Relaxed structures from a DFT study of CHCHCHC adsorbed on Rh(111)

They can include metastable forms and reference structures, such as a clean host or a free molecule. Learned potentials proposed many of the starting structures, and made any amorphous part.

A slab (C4H3Rh64), relaxed in rev-vdW-DF2 with the first 32 atoms held:
71
Lattice="10.7803 0 0 -5.3901 9.336 0 0 0 22.5" pbc="T T F"
Rh 0 1.556 6
Rh 2.695 1.556 6
Rh 5.39 1.556 6
Rh 8.085 1.556 6
Rh -1.347 3.89 6
Rh 1.347 3.89 6
Rh 4.043 3.89 6
Rh 6.738 3.89 6
Rh -2.695 6.224 6
Rh 0 6.224 6
Rh 2.695 6.224 6
Rh 5.39 6.224 6
Rh -4.043 8.558 6
Rh -1.348 8.558 6
Rh 1.348 8.558 6
Rh 4.043 8.558 6
Rh 1.347 0.778 8.2
Rh 4.043 0.778 8.2
Rh 6.738 0.778 8.2
Rh 9.433 0.778 8.2
Rh 0 3.112 8.2
Rh 2.695 3.112 8.2
Rh 5.39 3.112 8.2
Rh 8.085 3.112 8.2
Rh -1.347 5.446 8.2
Rh 1.347 5.446 8.2
Rh 4.043 5.446 8.2
Rh 6.738 5.446 8.2
Rh -2.695 7.78 8.2
Rh 0 7.78 8.2
Rh 2.695 7.78 8.2
Rh 5.39 7.78 8.2
Rh -0.002 0.014 10.374
Rh 2.693 0.011 10.355
Rh 5.376 0.005 10.366
Rh 8.077 0.003 10.369
Rh -1.332 2.32 10.388
Rh 1.348 2.324 10.356
Rh 4.038 2.328 10.372
Rh 6.733 2.332 10.367
Rh -2.693 4.67 10.358
Rh 0.001 4.667 10.374
Rh 2.682 4.662 10.374
Rh 5.381 4.67 10.357
Rh -4.046 7.018 10.374
Rh -1.358 7.019 10.372
Rh 1.336 7.008 10.361
Rh 4.035 7.01 10.361
Rh 5.411 1.579 12.534
Rh 8.068 1.559 12.539
Rh -1.386 3.905 12.527
Rh 4.062 3.914 12.527
Rh 6.728 3.896 12.524
Rh -2.709 6.194 12.521
Rh -0.017 6.24 12.536
Rh 2.681 6.229 12.527
Rh 5.37 6.217 12.525
Rh 3.985 8.544 12.528
Rh 1.321 8.561 12.542
Rh 1.321 3.929 12.555
Rh -4.12 8.519 12.562
Rh -0.061 1.558 12.696
Rh 2.72 1.637 12.665
Rh -1.329 8.536 12.653
C -2.703 9.316 13.782
C 1.363 2.233 14.078
H 1.336 3.214 14.621
C -3.843 9.197 14.645
C 0.783 1.095 14.746
H -3.986 8.377 15.354
H 0.038 1.21 15.54

A slab (C4H3Rh64), relaxed in rev-vdW-DF2 with the first 32 atoms held:
71
Lattice="10.7803 0 0 -5.3901 9.336 0 0 0 22.5" pbc="T T F"
Rh 0 1.556 6
Rh 2.695 1.556 6
Rh 5.39 1.556 6
Rh 8.085 1.556 6
Rh -1.347 3.89 6
Rh 1.347 3.89 6
Rh 4.043 3.89 6
Rh 6.738 3.89 6
Rh -2.695 6.224 6
Rh 0 6.224 6
Rh 2.695 6.224 6
Rh 5.39 6.224 6
Rh -4.043 8.558 6
Rh -1.348 8.558 6
Rh 1.348 8.558 6
Rh 4.043 8.558 6
Rh 1.347 0.778 8.2
Rh 4.043 0.778 8.2
Rh 6.738 0.778 8.2
Rh 9.433 0.778 8.2
Rh 0 3.112 8.2
Rh 2.695 3.112 8.2
Rh 5.39 3.112 8.2
Rh 8.085 3.112 8.2
Rh -1.347 5.446 8.2
Rh 1.347 5.446 8.2
Rh 4.043 5.446 8.2
Rh 6.738 5.446 8.2
Rh -2.695 7.78 8.2
Rh 0 7.78 8.2
Rh 2.695 7.78 8.2
Rh 5.39 7.78 8.2
Rh 2.685 0.012 10.346
Rh 0.002 0.007 10.376
Rh 5.395 0.006 10.366
Rh 1.339 2.335 10.352
Rh 4.047 2.322 10.39
Rh 6.724 2.332 10.372
Rh 9.418 2.328 10.372
Rh -0.002 4.677 10.365
Rh 2.694 4.671 10.373
Rh 5.385 4.675 10.366
Rh 8.075 4.674 10.36
Rh -4.039 7.026 10.384
Rh -1.347 7.006 10.362
Rh 1.346 7.011 10.368
Rh 4.039 7.011 10.367
Rh 2.683 9.334 10.378
Rh -0.042 1.593 12.525
Rh 8.099 1.58 12.53
Rh -1.352 3.906 12.528
Rh 1.339 3.906 12.542
Rh 4.04 3.919 12.539
Rh 6.723 3.91 12.525
Rh -2.692 6.193 12.525
Rh 0.009 6.215 12.528
Rh 5.392 6.245 12.536
Rh 2.69 6.252 12.538
Rh -1.319 8.51 12.512
Rh 4.073 8.558 12.547
Rh 2.673 1.647 12.592
Rh 5.381 1.571 12.69
Rh -4.055 8.568 12.681
Rh 1.365 8.558 12.669
C 2.755 0.093 13.783
C 6.355 0.446 14.223
C -1.478 9.099 14.553
C 5.028 0.76 14.668
H 7.2 0.871 14.795
H -1.484 8.249 15.248
H 4.904 1.555 15.418

A slab (C4H3Rh64), relaxed in rev-vdW-DF2 with the first 32 atoms held:
71
Lattice="10.7803 0 0 -5.3901 9.336 0 0 0 22.5" pbc="T T F"
Rh 0 1.556 6
Rh 2.695 1.556 6
Rh 5.39 1.556 6
Rh 8.085 1.556 6
Rh -1.347 3.89 6
Rh 1.347 3.89 6
Rh 4.043 3.89 6
Rh 6.738 3.89 6
Rh -2.695 6.224 6
Rh 0 6.224 6
Rh 2.695 6.224 6
Rh 5.39 6.224 6
Rh -4.043 8.558 6
Rh -1.348 8.558 6
Rh 1.348 8.558 6
Rh 4.043 8.558 6
Rh 1.347 0.778 8.2
Rh 4.043 0.778 8.2
Rh 6.738 0.778 8.2
Rh 9.433 0.778 8.2
Rh 0 3.112 8.2
Rh 2.695 3.112 8.2
Rh 5.39 3.112 8.2
Rh 8.085 3.112 8.2
Rh -1.347 5.446 8.2
Rh 1.347 5.446 8.2
Rh 4.043 5.446 8.2
Rh 6.738 5.446 8.2
Rh -2.695 7.78 8.2
Rh 0 7.78 8.2
Rh 2.695 7.78 8.2
Rh 5.39 7.78 8.2
Rh -0.001 0.012 10.369
Rh 2.693 0.007 10.366
Rh 5.386 -0.001 10.361
Rh 8.082 0.007 10.367
Rh -1.346 2.337 10.375
Rh 1.335 2.342 10.368
Rh 4.032 2.342 10.361
Rh 6.738 2.342 10.362
Rh -2.696 4.673 10.356
Rh -0.012 4.668 10.358
Rh 2.684 4.674 10.371
Rh 5.385 4.678 10.363
Rh -4.027 7.003 10.383
Rh -1.34 6.997 10.37
Rh 1.33 6.994 10.395
Rh 4.036 7.012 10.364
Rh 2.727 1.544 12.534
Rh 8.031 1.549 12.537
Rh 5.383 1.562 12.523
Rh 4.042 3.903 12.529
Rh 6.687 3.886 12.531
Rh 2.722 6.248 12.525
Rh 5.383 6.245 12.529
Rh -4.056 8.592 12.532
Rh -1.35 8.589 12.525
Rh 1.344 8.562 12.533
Rh 4.046 8.59 12.529
Rh 1.412 3.924 12.588
Rh -2.745 6.258 12.562
Rh -0.009 1.552 12.66
Rh -1.449 3.897 12.683
Rh 0.03 6.258 12.689
C -0.008 3.108 13.822
C -1.304 5.388 14.074
H -2.141 5.912 14.61
C 0.663 4.051 14.659
C -0.026 5.337 14.738
H 1.442 3.785 15.379
H 0.244 6.049 15.525

A slab (C4H3Rh64), relaxed in rev-vdW-DF2 with the first 32 atoms held:
71
Lattice="10.7803 0 0 -5.3901 9.336 0 0 0 22.5" pbc="T T F"
Rh 0 1.556 6
Rh 2.695 1.556 6
Rh 5.39 1.556 6
Rh 8.085 1.556 6
Rh -1.347 3.89 6
Rh 1.347 3.89 6
Rh 4.043 3.89 6
Rh 6.738 3.89 6
Rh -2.695 6.224 6
Rh 0 6.224 6
Rh 2.695 6.224 6
Rh 5.39 6.224 6
Rh -4.043 8.558 6
Rh -1.348 8.558 6
Rh 1.348 8.558 6
Rh 4.043 8.558 6
Rh 1.347 0.778 8.2
Rh 4.043 0.778 8.2
Rh 6.738 0.778 8.2
Rh 9.433 0.778 8.2
Rh 0 3.112 8.2
Rh 2.695 3.112 8.2
Rh 5.39 3.112 8.2
Rh 8.085 3.112 8.2
Rh -1.347 5.446 8.2
Rh 1.347 5.446 8.2
Rh 4.043 5.446 8.2
Rh 6.738 5.446 8.2
Rh -2.695 7.78 8.2
Rh 0 7.78 8.2
Rh 2.695 7.78 8.2
Rh 5.39 7.78 8.2
Rh 0 0.01 10.375
Rh 2.69 0.003 10.37
Rh 5.379 0.017 10.368
Rh 8.081 0.007 10.363
Rh -1.338 2.33 10.38
Rh 1.343 2.334 10.374
Rh 4.03 2.338 10.365
Rh 6.726 2.339 10.366
Rh 0.004 4.66 10.362
Rh 2.693 4.657 10.371
Rh 5.383 4.663 10.364
Rh 8.08 4.661 10.358
Rh -1.35 7.003 10.358
Rh 1.342 7.005 10.369
Rh 4.034 7.007 10.369
Rh 6.723 7.008 10.36
Rh 8.069 1.561 12.541
Rh -1.394 3.922 12.514
Rh 6.754 3.919 12.526
Rh -2.711 6.23 12.521
Rh -0.01 6.236 12.531
Rh 2.676 6.239 12.536
Rh 5.373 6.231 12.535
Rh -4.067 8.515 12.525
Rh -1.342 8.504 12.518
Rh 1.342 8.571 12.537
Rh 4.033 8.584 12.533
Rh 2.663 1.455 12.609
Rh 5.432 1.552 12.633
Rh 1.312 3.93 12.623
Rh 4.024 3.974 12.609
Rh -0.018 1.604 12.659
C 4.049 2.427 13.764
C 0.847 2.791 14.198
C 3.213 1.764 14.722
C 1.792 1.863 14.783
H 0.046 3.129 14.876
H 3.667 0.978 15.335
H 1.341 1.122 15.459

A slab (C4H3Rh64), relaxed in rev-vdW-DF2 with the first 32 atoms held:
71
Lattice="10.7803 0 0 -5.3901 9.336 0 0 0 22.5" pbc="T T F"
Rh 0 1.556 6
Rh 2.695 1.556 6
Rh 5.39 1.556 6
Rh 8.085 1.556 6
Rh -1.347 3.89 6
Rh 1.347 3.89 6
Rh 4.043 3.89 6
Rh 6.738 3.89 6
Rh -2.695 6.224 6
Rh 0 6.224 6
Rh 2.695 6.224 6
Rh 5.39 6.224 6
Rh -4.043 8.558 6
Rh -1.348 8.558 6
Rh 1.348 8.558 6
Rh 4.043 8.558 6
Rh 1.347 0.778 8.2
Rh 4.043 0.778 8.2
Rh 6.738 0.778 8.2
Rh 9.433 0.778 8.2
Rh 0 3.112 8.2
Rh 2.695 3.112 8.2
Rh 5.39 3.112 8.2
Rh 8.085 3.112 8.2
Rh -1.347 5.446 8.2
Rh 1.347 5.446 8.2
Rh 4.043 5.446 8.2
Rh 6.738 5.446 8.2
Rh -2.695 7.78 8.2
Rh 0 7.78 8.2
Rh 2.695 7.78 8.2
Rh 5.39 7.78 8.2
Rh 2.697 0.001 10.369
Rh 5.392 0.01 10.38
Rh 8.078 0.008 10.352
Rh 10.77 0.006 10.361
Rh 1.346 2.332 10.363
Rh 4.048 2.328 10.373
Rh 6.725 2.319 10.38
Rh 9.429 2.327 10.364
Rh -0.009 4.67 10.363
Rh 2.693 4.669 10.361
Rh 5.385 4.667 10.371
Rh 8.075 4.662 10.366
Rh -1.349 7.01 10.37
Rh 1.344 7.012 10.38
Rh 4.031 7.016 10.369
Rh 6.729 7.006 10.363
Rh 0.026 1.58 12.526
Rh 2.676 1.561 12.526
Rh -1.355 3.894 12.536
Rh 1.338 3.892 12.528
Rh 4.031 3.903 12.527
Rh 6.733 3.908 12.539
Rh -2.709 6.228 12.53
Rh -0.024 6.204 12.533
Rh 2.686 6.187 12.525
Rh 5.381 6.233 12.538
Rh -4.061 8.56 12.537
Rh -1.374 8.556 12.54
Rh 8.08 1.622 12.597
Rh 1.297 8.502 12.586
Rh 4.078 8.542 12.632
Rh 5.365 1.585 12.686
C 8.085 0.049 13.756
C 5.402 1.345 14.628
C 1.826 8.959 14.801
H 4.678 1.945 15.195
C 6.127 0.403 15.321
H 2.153 8.096 15.393
H 5.845 0.195 16.362
